Relaxed structures from a DFT study of an O vacancy near the interface of amorphous Al2O3 on amorphous SiO2

They can include metastable forms and reference structures, such as a clean host or a free molecule. Learned potentials proposed many of the starting structures, and made any amorphous part.

A periodic cell (Al52O147Si35, charge +2), relaxed in r2SCAN:
234
Lattice="11 0 0 0 11 0 0 0 24.3453" pbc="T T T"
Al 5.356 1.027 0.128
Al 2.392 8.373 0.051
Al 2.509 2.933 0.174
O 2.895 6.346 0.25
Si 7.11 7.426 0.244
O 1.063 1.968 0.376
Si 8.903 5.17 0.423
O 4.191 8.71 0.37
O 4.094 2.202 0.54
Al 6.02 4.837 0.607
O 2.358 10.284 0.582
Al 0.866 0.224 0.708
Al 10.537 2.834 0.827
O 9.461 1.557 1.14
O 7.667 4.355 1.184
O 6.074 6.561 1.216
Al 9.845 7.768 1.205
O 8.087 8.324 1.23
Al 3.817 10.044 1.578
O 5.124 0.22 1.746
O 9.526 6.049 1.682
O 1.876 7.997 1.721
O 2.648 3.739 1.815
Al 2.402 6.324 1.981
O 5.451 4.157 2.126
Al 4.189 2.986 2.199
O 10.939 3.567 2.399
Al 8.503 1.277 2.502
O 0.619 10.9 2.472
O 10.509 8.566 2.564
Al 7.401 9.117 2.782
Al 1.251 9.227 2.836
O 7.49 10.858 2.757
Al 5.449 6.795 2.948
Al 7.136 4.116 3.013
Al 10.333 5.158 3.004
O 1.196 5.567 3.024
O 5.804 8.484 2.986
O 7.098 2.284 3.114
Al 5.933 0.88 3.244
Al 1.526 3.73 3.24
O 3.047 9.932 3.16
O 3.703 6.459 3.257
O 4.425 2.036 3.664
O 8.774 4.322 3.762
Al 0.328 0.924 3.857
O 9.608 1.393 3.904
O 1.66 2.046 3.948
O 6.38 5.633 4.014
O 8.38 8.435 4.057
O 10.109 6.316 4.309
Al 10.182 8.046 4.286
O 2.788 4.12 4.507
O 0.954 8.589 4.487
Al 3.851 10.351 4.645
O 5.54 10.874 4.678
Al 3.04 5.809 4.844
Al 3.17 2.387 5.011
Al 9.368 2.54 5.231
O 10.855 3.474 5.328
Al 9.134 5.263 5.357
O 0.265 10.943 5.398
O 3.028 0.595 5.63
O 3.53 8.861 5.574
Al 7.88 8.3 5.748
Al 6.223 5.982 5.818
Al 1.846 8.405 5.936
O 4.357 5.846 6.008
O 8.405 3.751 6.136
O 8.053 6.475 6.133
O 6.12 7.785 6.09
O 7.941 10.119 6.094
Al 6.455 0.093 6.222
O 1.95 6.675 6.178
O 9.801 8.425 6.154
Al 9.664 10.565 6.275
Al 1.59 0.205 6.541
O 9.497 1.366 6.583
O 6.519 1.724 6.652
O 10.354 5.573 6.74
O 3.451 3.048 6.779
Al 4.726 8.55 6.797
Al 10.902 3.964 6.981
O 6.083 4.632 7.066
Al 7.125 3.211 7.175
O 1.686 9.58 7.338
O 5.581 10.012 7.253
Al 4.308 4.588 7.367
Al 9.667 6.948 7.534
O 1.216 1.515 7.649
O 1.392 4.325 7.792
Al 1.615 6.074 7.838
O 10.05 10.583 8.035
Al 10.456 1.371 8.208
Al 2.345 2.866 8.205
O 10.114 3.127 8.353
O 4.007 8.667 8.459
O 3.227 5.807 8.592
O 0.283 7.154 8.56
O 8.719 8.114 8.554
O 8.683 5.706 8.781
Al 2.51 9.426 8.94
O 7.444 3.282 8.976
Al 5.674 9.542 8.976
Al 8.877 9.768 9.005
O 4.401 3.714 9.054
Al 9.03 4.08 9.35
O 7.294 10.309 9.316
Al 7.719 6.982 9.484
O 5.075 0.049 9.726
O 6.184 7.881 9.674
O 1.883 2.78 9.945
Al 5.976 3.633 9.883
O 2.486 10.892 9.89
O 10.905 0.994 10.086
Al 0.037 8.041 10.139
Al 3.935 5.233 10.157
O 1.8 8.332 10.266
Al 6.681 0.541 10.537
O 5.723 5.278 10.508
O 9.96 9.636 10.461
Al 1.636 1.193 10.755
O 8.405 0.844 10.906
O 9.838 4.07 10.895
Si 9.849 0.203 11.082
O 5.998 2.308 11.081
O 3.923 6.805 11.097
Al 4.069 10.799 11.126
O 7.768 6.74 11.216
Al 5.838 6.991 11.295
Al 1.447 3.734 11.422
O 10.309 7.209 11.396
O 3.245 4.176 11.594
Si 2.86 7.958 11.557
O 3.702 9.259 11.768
O 3.104 0.967 12.03
O 5.811 10.871 11.978
O 0.931 2.219 12.222
O 7.603 3.895 12.159
Si 9.007 6.979 12.288
Si 9.184 4.17 12.377
O 0.918 5.048 12.374
O 10.342 0.335 12.608
Si 6.442 2.904 12.592
O 1.951 7.455 12.766
O 5.964 7.771 12.845
O 9.225 5.602 13.106
O 5.284 3.85 13.216
Si 3.686 4.053 13.221
O 8.541 8.184 13.245
Si 10.743 1.771 13.305
O 9.694 2.971 13.303
Si 6.085 0.222 13.544
O 6.871 1.661 13.523
Si 1.59 6.027 13.475
Si 3.221 1.117 13.681
O 3.067 2.72 13.912
O 3.029 5.34 13.931
Si 7.035 8.384 13.885
O 4.638 0.544 14.182
O 6.872 9.998 14.179
O 2.109 0.214 14.391
O 0.592 6.305 14.679
O 0.033 1.541 14.85
O 6.984 7.676 15.314
Si 1.063 0.537 15.605
Si 10.968 6.44 16.169
O 0.342 10.236 16.154
O 9.782 5.366 16.422
O 10.343 7.916 16.405
O 1.837 1.301 16.758
Si 6.851 7.794 16.921
O 1.173 6.196 17.198
O 5.392 7.223 17.291
Si 10.692 9.243 17.262
O 7.071 9.372 17.347
O 8.151 1.14 17.602
O 7.812 6.683 17.585
O 1.696 3.687 17.66
Si 8.845 5.462 17.761
O 3.167 8.226 17.925
O 8.19 3.965 17.954
O 9.446 9.932 17.994
Si 1.868 2.164 18.114
Si 7.967 10.547 18.093
Si 1.867 5.182 18.235
O 3.428 5.609 18.28
Si 4.2 7.041 18.328
O 0.682 8.88 18.466
Si 8.006 2.472 18.595
O 3.3 1.94 18.833
O 9.779 6.01 18.971
Si 2.187 8.93 18.992
O 0.738 1.631 19.168
O 6.518 2.239 19.227
O 2.631 10.451 19.176
O 7.316 10.736 19.58
O 1.132 5.209 19.685
Si 3.333 0.706 19.89
O 9.056 2.378 19.851
O 4.695 7.223 19.875
O 4.838 0.337 20.216
Si 6.335 0.91 20.161
Si 10.689 5.689 20.274
O 2.32 8.101 20.376
Si 0.789 1.316 20.78
O 9.748 4.649 21.069
Si 3.651 7.515 21.085
O 2.372 1.114 21.155
Si 9.606 3.078 21.219
O 10.921 0.049 21.259
O 0.003 6.788 21.383
O 0.107 2.553 21.558
O 6.614 1.331 21.671
O 3.367 6.205 21.97
O 4.282 8.646 22.054
O 9.896 8.911 22.148
O 8.614 2.773 22.457
Si 10.073 10.461 22.525
Si 0.004 7.817 22.61
O 8.631 0.154 22.733
Si 7.72 1.477 22.825
O 1.503 8.321 22.947
O 2.479 4.087 23.285
Si 3.433 5.371 23.34
Si 5.037 9.164 23.347
O 5.093 10.736 23.392
O 6.45 8.373 23.507
O 4.96 4.909 23.644
O 7.966 6.216 23.896
O 10.814 10.502 23.947
O 10.475 7.283 24.052
O 6.9 1.722 24.202
O 10.016 4.204 24.224

A periodic cell (Al52O147Si35), relaxed in r2SCAN:
234
Lattice="11 0 0 0 11 0 0 0 24.3453" pbc="T T T"
Al 2.389 8.41 0.042
Al 5.355 1 0.132
Al 2.501 2.912 0.141
O 2.879 6.342 0.2
Si 7.125 7.416 0.242
O 1.048 1.953 0.364
Si 8.899 5.154 0.408
O 4.194 8.703 0.352
O 4.076 2.162 0.506
Al 5.997 4.815 0.58
O 2.386 10.293 0.594
Al 0.882 0.214 0.751
Al 10.519 2.808 0.843
O 7.649 4.348 1.133
O 9.443 1.534 1.169
O 6.068 6.542 1.175
Al 9.847 7.764 1.226
O 8.088 8.312 1.242
O 9.544 6.041 1.643
Al 3.84 10.006 1.611
O 5.138 0.192 1.738
O 1.866 7.997 1.693
O 2.637 3.702 1.77
Al 2.384 6.315 1.935
O 5.435 4.106 2.073
Al 4.17 2.946 2.182
O 10.918 3.539 2.401
O 0.62 10.863 2.499
Al 8.508 1.266 2.56
O 10.511 8.534 2.596
Al 7.408 9.094 2.827
O 7.495 10.836 2.779
O 1.189 5.534 2.95
Al 5.435 6.778 2.913
O 5.794 8.468 2.942
Al 1.254 9.189 2.87
Al 7.127 4.108 2.996
Al 10.319 5.146 2.987
O 7.086 2.271 3.096
Al 1.516 3.682 3.2
O 3.69 6.433 3.185
O 3.065 9.871 3.178
Al 5.929 0.861 3.261
O 4.419 1.99 3.636
O 8.754 4.389 3.68
Al 0.324 0.869 3.919
O 1.662 1.991 3.892
O 6.349 5.607 3.933
O 9.604 1.353 3.958
O 8.378 8.38 4.085
O 10.164 6.269 4.32
Al 10.191 7.997 4.329
O 2.771 4.064 4.439
O 0.973 8.55 4.506
Al 3.862 10.281 4.683
O 5.547 10.826 4.677
Al 3.044 5.75 4.778
Al 3.157 2.33 4.993
Al 9.123 5.196 5.338
Al 9.414 2.367 5.399
O 10.88 3.312 5.399
O 0.247 10.892 5.452
O 2.992 0.527 5.605
O 3.555 8.798 5.611
Al 6.214 5.939 5.766
Al 7.884 8.211 5.802
O 4.393 5.711 5.864
O 8.383 3.645 6.05
O 7.992 6.385 6.004
Al 1.866 8.332 5.96
O 1.992 6.589 6.095
O 7.969 10.037 6.105
Al 6.5 0.027 6.224
O 6.096 7.731 6.154
O 9.838 8.347 6.178
Al 9.691 10.418 6.438
Al 1.592 0.135 6.592
O 6.551 1.671 6.59
O 9.489 1.231 6.732
O 3.529 2.949 6.7
O 10.294 5.48 6.717
Al 4.721 8.526 6.891
Al 10.973 3.925 7.012
O 6.108 4.588 7.024
Al 7.125 3.161 7.145
Al 4.347 4.524 7.291
O 1.673 9.495 7.349
O 5.591 9.997 7.262
Al 9.829 6.904 7.634
O 1.257 1.449 7.692
O 1.545 4.234 7.663
Al 1.825 5.951 7.783
Al 2.487 2.793 8.228
O 10.114 10.476 8.182
Al 10.498 1.306 8.329
O 10.141 3.108 8.368
O 3.482 5.831 8.401
O 0.479 6.932 8.463
O 8.756 8.115 8.511
O 3.978 8.732 8.517
O 8.723 5.692 8.757
O 7.401 3.274 8.943
O 4.314 3.616 8.988
Al 2.392 9.334 9.031
Al 5.695 9.599 9.004
Al 8.934 9.702 9.234
Al 9.004 4.045 9.344
O 7.313 10.376 9.33
Al 7.745 6.995 9.414
O 6.211 7.906 9.621
O 5.041 0.113 9.711
Al 5.896 3.628 9.828
O 1.92 2.751 9.915
O 2.389 10.839 9.958
Al 3.836 5.275 10.141
O 10.816 1.045 10.168
Al 0.69 6.67 10.274
O 1.889 8.113 10.292
O 5.688 5.274 10.397
Al 6.656 0.629 10.522
Al 1.565 1.261 10.805
O 9.518 9.874 10.842
O 8.276 1.221 10.935
O 9.746 4.13 10.915
O 5.922 2.396 11.102
O 4.023 6.816 11.131
O 7.787 6.764 11.147
Al 3.993 10.811 11.088
Si 9.644 0.421 11.207
Al 1.411 4.044 11.212
Al 5.881 6.976 11.242
O 10.328 7.261 11.165
O 3.258 4.204 11.632
Si 2.928 7.934 11.595
O 3.699 9.28 11.81
O 5.789 10.91 11.945
O 3.053 0.961 12.053
Si 9.077 7.094 12.143
O 0.913 2.405 12.162
O 7.56 4.001 12.27
Si 9.144 4.298 12.412
Si 6.411 2.96 12.602
O 0.887 4.969 12.638
O 10.188 0.636 12.715
O 2.027 7.385 12.8
O 6.026 7.771 12.805
O 9.254 5.767 13.052
O 8.598 8.268 13.147
Si 3.651 4.032 13.241
Si 10.78 2.034 13.304
O 5.255 3.863 13.282
O 9.706 3.204 13.426
Si 6.073 0.244 13.503
O 6.829 1.696 13.522
Si 1.638 6.003 13.588
Si 3.213 1.1 13.687
Si 7.103 8.423 13.806
O 3.069 2.689 13.959
O 3.063 5.306 14.046
O 6.889 10.026 14.13
O 4.627 0.502 14.179
O 2.11 0.204 14.442
O 0.168 1.776 14.844
O 0.686 6.445 14.794
O 7.066 7.735 15.27
Si 1.05 0.652 15.585
O 0.208 10.412 16.14
Si 10.976 6.55 16.22
O 9.795 5.459 16.45
O 10.329 8.019 16.445
O 1.839 1.319 16.805
Si 6.868 7.851 16.862
O 5.398 7.287 17.239
O 1.126 6.309 17.32
O 7.076 9.43 17.319
Si 10.674 9.372 17.256
O 8.145 1.202 17.61
O 7.799 6.747 17.592
O 1.7 3.756 17.662
Si 8.844 5.536 17.77
O 3.199 8.321 17.909
O 8.197 4.03 17.965
Si 1.868 2.228 18.117
O 9.433 9.993 18.062
Si 7.951 10.603 18.084
Si 1.856 5.244 18.265
O 3.416 5.688 18.279
Si 4.214 7.112 18.29
O 0.717 9.027 18.425
Si 8.008 2.535 18.597
O 3.296 2.018 18.855
O 9.759 6.067 19.006
Si 2.207 9.003 18.978
O 0.743 1.715 19.194
O 6.521 2.308 19.238
O 2.652 10.512 19.239
O 7.28 10.785 19.563
O 1.119 5.212 19.721
O 4.712 7.273 19.843
Si 3.331 0.792 19.917
O 9.053 2.433 19.86
O 4.833 0.426 20.243
Si 6.335 0.972 20.161
Si 10.68 5.727 20.294
O 2.325 8.118 20.335
Si 0.792 1.393 20.801
O 9.723 4.702 21.093
Si 3.654 7.528 21.055
O 2.375 1.212 21.184
Si 9.586 3.13 21.238
O 10.949 0.109 21.276
O 0.009 6.823 21.399
O 0.087 2.612 21.584
O 6.635 1.361 21.671
O 3.363 6.202 21.919
O 4.293 8.637 22.042
O 9.921 8.964 22.125
O 8.587 2.821 22.466
Si 10.101 10.505 22.536
Si 0.022 7.871 22.612
O 8.662 0.205 22.74
Si 7.721 1.507 22.84
O 1.531 8.366 22.916
O 2.488 4.071 23.247
Si 3.426 5.368 23.3
Si 5.052 9.151 23.339
O 5.13 10.723 23.366
O 6.464 8.361 23.498
O 4.959 4.913 23.596
O 8.006 6.234 23.874
O 10.842 10.516 23.954
O 10.505 7.363 24.059
O 6.885 1.73 24.201
O 10.017 4.18 24.222

A periodic cell (Al52O147Si35, charge +1, net moment 1 μB), relaxed in r2SCAN:
234
Lattice="11 0 0 0 11 0 0 0 24.3453" pbc="T T T"
Al 2.386 8.408 0.04
Al 5.348 1.025 0.127
Al 2.5 2.933 0.156
O 2.881 6.359 0.227
Si 7.115 7.443 0.238
O 1.049 1.971 0.36
Si 8.896 5.183 0.414
O 4.188 8.719 0.357
O 4.085 2.2 0.519
Al 6.004 4.851 0.593
O 2.372 10.307 0.574
Al 0.87 0.23 0.719
Al 10.524 2.839 0.825
O 9.45 1.562 1.146
O 7.653 4.369 1.153
O 6.069 6.575 1.194
Al 9.846 7.782 1.216
O 8.088 8.341 1.227
Al 3.822 10.039 1.588
O 5.125 0.219 1.74
O 9.52 6.065 1.668
O 1.87 8.022 1.703
O 2.638 3.733 1.788
Al 2.389 6.345 1.958
O 5.439 4.16 2.101
Al 4.179 2.99 2.182
O 10.926 3.569 2.391
Al 8.501 1.293 2.521
O 0.622 10.899 2.477
O 10.514 8.565 2.581
Al 7.402 9.126 2.794
O 7.49 10.868 2.763
Al 5.435 6.806 2.931
Al 1.253 9.225 2.857
Al 7.132 4.135 3.002
Al 10.319 5.167 2.993
O 1.18 5.574 2.971
O 5.797 8.496 2.962
O 7.089 2.298 3.099
Al 5.928 0.891 3.246
Al 1.518 3.735 3.213
O 3.687 6.474 3.224
O 3.052 9.919 3.163
O 4.422 2.038 3.641
O 8.765 4.37 3.719
Al 0.326 0.924 3.868
O 9.606 1.4 3.92
O 1.654 2.051 3.926
O 6.378 5.645 3.967
O 8.383 8.425 4.054
O 10.142 6.304 4.32
Al 10.191 8.032 4.304
O 2.77 4.13 4.465
O 0.969 8.576 4.501
Al 3.856 10.332 4.655
O 5.543 10.868 4.672
Al 3.028 5.816 4.827
Al 3.17 2.395 4.992
Al 9.382 2.493 5.298
O 10.843 3.461 5.347
Al 9.152 5.23 5.357
O 0.265 10.935 5.399
O 3.023 0.588 5.601
O 3.54 8.848 5.588
Al 6.236 5.979 5.783
Al 7.888 8.278 5.752
O 4.39 5.828 5.909
Al 1.854 8.387 5.963
O 8.364 3.717 6.085
O 8.048 6.452 6.08
O 6.126 7.781 6.099
O 7.954 10.103 6.089
Al 6.466 0.074 6.221
O 1.963 6.659 6.196
O 9.808 8.411 6.158
Al 9.678 10.533 6.309
Al 1.599 0.208 6.539
O 9.508 1.332 6.626
O 6.523 1.706 6.632
O 3.506 3.042 6.705
O 10.34 5.539 6.747
Al 4.731 8.536 6.823
Al 10.985 3.966 6.997
O 6.088 4.642 7.045
Al 7.1 3.205 7.16
Al 4.32 4.617 7.315
O 1.697 9.587 7.343
O 5.593 10.002 7.26
O 1.252 1.53 7.628
Al 9.711 6.93 7.559
O 1.5 4.317 7.749
Al 1.718 6.061 7.916
O 10.08 10.561 8.058
Al 10.506 1.372 8.236
Al 2.483 2.862 8.217
O 10.131 3.138 8.341
O 3.42 5.864 8.446
O 0.32 7.158 8.54
O 4.005 8.693 8.477
O 8.753 8.11 8.571
O 8.67 5.705 8.742
O 7.396 3.278 8.961
O 4.314 3.638 8.999
Al 2.505 9.44 8.963
Al 5.681 9.541 8.99
Al 8.901 9.764 9.043
Al 8.998 4.074 9.317
O 7.307 10.305 9.326
Al 7.722 6.977 9.472
O 6.19 7.872 9.663
O 5.08 0.038 9.75
O 1.953 2.722 9.905
Al 5.89 3.599 9.865
O 2.489 10.889 9.931
O 10.911 1.003 10.077
Al 3.788 5.22 10.147
Al 0.056 8.008 10.139
O 1.8 8.336 10.281
O 5.632 5.233 10.472
O 9.987 9.632 10.49
Al 6.69 0.529 10.564
Al 1.655 1.233 10.786
O 9.74 4.083 10.879
O 8.417 0.808 10.951
Si 9.884 0.205 11.097
O 6.002 2.296 11.095
O 3.915 6.807 11.082
Al 4.054 10.777 11.145
O 7.742 6.678 11.197
Al 1.495 3.908 11.256
Al 5.803 6.93 11.264
O 10.277 7.173 11.36
Si 2.85 7.936 11.575
O 3.302 4.095 11.67
O 3.68 9.244 11.811
O 5.808 10.84 11.99
O 3.108 0.94 12.082
O 0.958 2.319 12.148
O 7.558 3.913 12.238
Si 8.985 6.944 12.263
Si 9.15 4.164 12.379
O 0.893 4.957 12.51
O 10.441 0.371 12.597
Si 6.424 2.881 12.624
O 1.952 7.396 12.776
O 5.955 7.716 12.826
O 9.217 5.596 13.116
Si 10.82 1.848 13.245
O 8.524 8.161 13.211
O 9.677 2.955 13.281
O 5.267 3.765 13.319
Si 3.663 3.983 13.285
O 6.885 1.618 13.522
Si 1.598 5.976 13.519
Si 6.091 0.188 13.551
Si 3.232 1.071 13.727
Si 7.022 8.344 13.858
O 3.052 2.656 14.012
O 3.035 5.293 13.995
O 4.656 0.499 14.218
O 6.868 9.952 14.178
O 2.139 0.144 14.448
O 0.626 6.342 14.733
O 0.131 1.627 14.797
O 6.987 7.647 15.303
Si 1.056 0.563 15.59
O 0.236 10.316 16.142
Si 10.968 6.471 16.192
O 9.781 5.392 16.442
O 10.331 7.945 16.421
O 1.818 1.289 16.784
Si 6.842 7.791 16.903
O 1.142 6.234 17.262
O 5.382 7.221 17.28
Si 10.665 9.287 17.256
O 7.056 9.374 17.332
O 8.143 1.145 17.611
O 7.798 6.693 17.6
O 1.679 3.702 17.664
Si 8.84 5.479 17.771
O 3.169 8.247 17.913
O 8.193 3.975 17.965
O 9.419 9.926 18.035
Si 1.852 2.176 18.116
Si 7.942 10.548 18.092
Si 1.847 5.192 18.257
O 3.408 5.624 18.298
Si 4.191 7.053 18.319
O 0.692 8.948 18.438
Si 8.004 2.481 18.598
O 3.284 1.968 18.845
O 9.763 6.025 18.994
Si 2.189 8.955 18.976
O 0.728 1.647 19.18
O 6.514 2.256 19.23
O 2.648 10.468 19.19
O 7.28 10.738 19.573
O 1.113 5.191 19.711
Si 3.324 0.735 19.901
O 9.047 2.386 19.862
O 4.69 7.243 19.865
O 4.826 0.377 20.241
Si 6.328 0.928 20.164
Si 10.674 5.693 20.291
O 2.309 8.11 20.354
Si 0.78 1.339 20.79
O 9.719 4.663 21.085
Si 3.639 7.527 21.073
O 2.361 1.136 21.168
Si 9.595 3.089 21.23
O 10.911 0.076 21.277
O 0 6.789 21.4
O 0.103 2.582 21.562
O 6.629 1.343 21.67
O 3.352 6.212 21.948
O 4.277 8.651 22.046
O 9.902 8.925 22.14
O 8.617 2.771 22.473
Si 10.072 10.47 22.539
Si 0.011 7.836 22.613
O 8.625 0.152 22.753
Si 7.718 1.478 22.838
O 1.512 8.349 22.925
O 2.477 4.09 23.267
Si 3.421 5.381 23.323
Si 5.037 9.171 23.338
O 5.099 10.743 23.374
O 6.452 8.386 23.496
O 4.953 4.926 23.621
O 7.983 6.246 23.881
O 10.816 10.501 23.959
O 10.498 7.322 24.063
O 6.89 1.726 24.204
O 10.011 4.214 24.219

A periodic cell (Al52O147Si35, charge -1, net moment 1 μB), relaxed in r2SCAN:
234
Lattice="11 0 0 0 11 0 0 0 24.3453" pbc="T T T"
Al 2.397 8.409 0.041
Al 5.353 0.992 0.138
Al 2.506 2.915 0.136
O 2.871 6.344 0.184
Si 7.136 7.414 0.231
O 4.206 8.688 0.33
O 1.054 1.952 0.352
Si 8.899 5.146 0.403
O 4.081 2.165 0.495
Al 5.992 4.811 0.577
O 2.412 10.281 0.593
Al 0.912 0.21 0.746
Al 10.522 2.803 0.838
O 9.434 1.535 1.149
O 7.648 4.343 1.122
O 6.078 6.54 1.161
Al 9.852 7.757 1.229
O 8.098 8.313 1.228
O 9.549 6.033 1.634
Al 3.867 9.97 1.629
O 5.14 0.186 1.736
O 1.873 7.994 1.69
O 2.639 3.705 1.76
Al 2.385 6.307 1.929
O 5.433 4.107 2.069
Al 4.171 2.943 2.182
O 10.917 3.535 2.393
O 0.627 10.859 2.487
Al 8.512 1.268 2.551
O 10.516 8.531 2.594
Al 7.405 9.1 2.814
O 7.5 10.839 2.769
O 1.182 5.53 2.938
Al 5.436 6.789 2.905
O 5.778 8.49 2.887
Al 1.26 9.184 2.875
Al 7.121 4.109 3.001
Al 10.318 5.142 2.988
O 7.09 2.272 3.088
Al 1.517 3.681 3.195
O 3.693 6.431 3.174
O 3.063 9.865 3.185
Al 5.932 0.863 3.262
O 4.423 1.989 3.636
O 8.754 4.385 3.678
Al 0.332 0.863 3.913
O 9.615 1.36 3.943
O 1.664 1.993 3.886
O 6.351 5.617 3.926
O 8.369 8.381 4.074
O 10.153 6.272 4.314
Al 10.186 8.002 4.33
O 2.776 4.065 4.428
O 0.967 8.549 4.51
Al 3.859 10.288 4.692
O 5.549 10.824 4.676
Al 3.046 5.752 4.772
Al 3.162 2.336 4.995
Al 9.115 5.2 5.337
Al 9.412 2.373 5.385
O 10.877 3.323 5.395
O 0.25 10.897 5.452
O 2.995 0.542 5.61
O 3.548 8.808 5.622
Al 6.207 5.943 5.763
Al 7.872 8.215 5.792
O 4.389 5.704 5.867
O 7.984 6.388 6.006
Al 1.863 8.331 5.967
O 8.381 3.647 6.053
O 1.982 6.582 6.082
O 6.084 7.741 6.114
O 7.966 10.039 6.105
Al 6.494 0.027 6.228
O 9.827 8.345 6.18
Al 9.688 10.423 6.432
Al 1.595 0.142 6.597
O 6.539 1.667 6.615
O 9.488 1.239 6.722
O 3.52 2.962 6.709
O 10.286 5.487 6.715
Al 4.715 8.513 6.9
Al 10.966 3.933 7.011
O 6.108 4.594 7.036
Al 7.121 3.162 7.148
Al 4.347 4.529 7.298
O 5.592 9.987 7.267
O 1.66 9.501 7.358
Al 9.823 6.91 7.633
O 1.248 1.455 7.7
O 1.532 4.244 7.676
Al 1.824 5.962 7.77
Al 2.473 2.798 8.229
O 10.098 10.486 8.183
Al 10.485 1.312 8.322
O 10.138 3.114 8.373
O 3.471 5.832 8.416
O 0.47 6.92 8.475
O 8.76 8.117 8.528
O 3.978 8.747 8.541
O 8.728 5.695 8.765
O 7.402 3.276 8.951
O 4.314 3.628 9.006
Al 2.381 9.333 9.032
Al 5.683 9.604 9.01
Al 8.924 9.708 9.236
Al 9.002 4.05 9.346
O 7.304 10.381 9.343
Al 7.733 6.994 9.409
O 6.206 7.915 9.647
O 5.032 0.124 9.722
Al 5.899 3.631 9.833
O 1.916 2.76 9.923
O 2.373 10.832 9.98
Al 3.841 5.273 10.146
O 10.804 1.055 10.172
Al 0.685 6.661 10.276
O 1.883 8.109 10.303
O 5.689 5.271 10.425
Al 6.647 0.632 10.526
Al 1.554 1.267 10.801
O 9.514 9.879 10.846
O 9.723 4.127 10.93
O 8.264 1.223 10.96
O 5.922 2.405 11.118
O 4.021 6.817 11.143
Al 3.977 10.805 11.087
Si 9.636 0.426 11.211
Al 1.405 4.059 11.214
O 7.792 6.766 11.151
Al 5.881 6.979 11.248
O 10.341 7.263 11.189
O 3.253 4.207 11.65
Si 2.923 7.934 11.602
O 3.683 9.284 11.84
O 5.784 10.908 11.954
O 3.06 0.973 12.055
Si 9.078 7.095 12.146
O 0.908 2.405 12.167
O 7.547 4.013 12.321
Si 9.133 4.302 12.428
Si 6.403 2.959 12.62
O 10.182 0.638 12.722
O 0.887 4.95 12.672
O 2.03 7.377 12.814
O 6.025 7.763 12.821
O 9.254 5.772 13.066
O 8.599 8.271 13.153
Si 10.775 2.036 13.304
O 5.241 3.847 13.31
Si 3.64 4.026 13.254
O 9.704 3.207 13.44
Si 6.066 0.241 13.508
O 6.823 1.692 13.539
Si 1.64 5.998 13.599
Si 3.211 1.099 13.685
Si 7.105 8.423 13.809
O 3.053 2.684 13.976
O 3.061 5.301 14.07
O 6.879 10.022 14.144
O 4.622 0.501 14.192
O 2.106 0.195 14.434
O 0.165 1.775 14.847
O 0.689 6.45 14.806
O 7.081 7.733 15.277
Si 1.052 0.651 15.576
O 0.209 10.414 16.143
Si 10.975 6.552 16.226
O 9.792 5.463 16.458
O 10.327 8.021 16.454
O 1.851 1.317 16.792
Si 6.87 7.849 16.863
O 5.397 7.282 17.231
O 1.119 6.309 17.332
O 7.074 9.428 17.323
Si 10.675 9.376 17.258
O 8.146 1.202 17.606
O 7.797 6.748 17.606
O 1.698 3.753 17.653
Si 8.845 5.539 17.779
O 3.192 8.306 17.891
O 8.198 4.032 17.968
Si 1.871 2.224 18.104
O 9.433 9.996 18.061
Si 7.951 10.604 18.083
Si 1.853 5.237 18.266
O 3.414 5.679 18.272
Si 4.212 7.103 18.28
O 0.719 9.033 18.426
Si 8.012 2.535 18.596
O 3.299 2.021 18.846
O 9.762 6.069 19.014
Si 2.215 9.001 18.966
O 0.745 1.704 19.173
O 6.524 2.309 19.233
O 2.678 10.508 19.206
O 7.281 10.787 19.559
O 1.117 5.198 19.72
O 4.712 7.269 19.829
Si 3.336 0.789 19.903
O 9.058 2.431 19.855
O 4.838 0.434 20.239
Si 6.341 0.976 20.163
Si 10.682 5.72 20.303
O 2.335 8.123 20.324
Si 0.791 1.387 20.782
O 9.716 4.696 21.091
Si 3.663 7.531 21.051
O 10.928 0.117 21.249
O 2.371 1.192 21.164
Si 9.595 3.122 21.238
O 0.023 6.81 21.407
O 0.107 2.622 21.557
O 6.651 1.367 21.665
O 3.368 6.203 21.905
O 4.317 8.645 22.017
O 9.947 8.96 22.109
O 8.612 2.791 22.467
Si 10.109 10.502 22.527
Si 0.043 7.871 22.614
O 8.658 0.175 22.734
Si 7.73 1.487 22.847
O 1.553 8.368 22.9
O 2.496 4.068 23.231
Si 3.428 5.37 23.293
Si 5.066 9.149 23.329
O 5.146 10.721 23.353
O 6.478 8.356 23.477
O 4.963 4.921 23.581
O 8.027 6.237 23.861
O 10.873 10.534 23.928
O 10.528 7.377 24.061
O 6.888 1.716 24.197
O 10.018 4.175 24.21
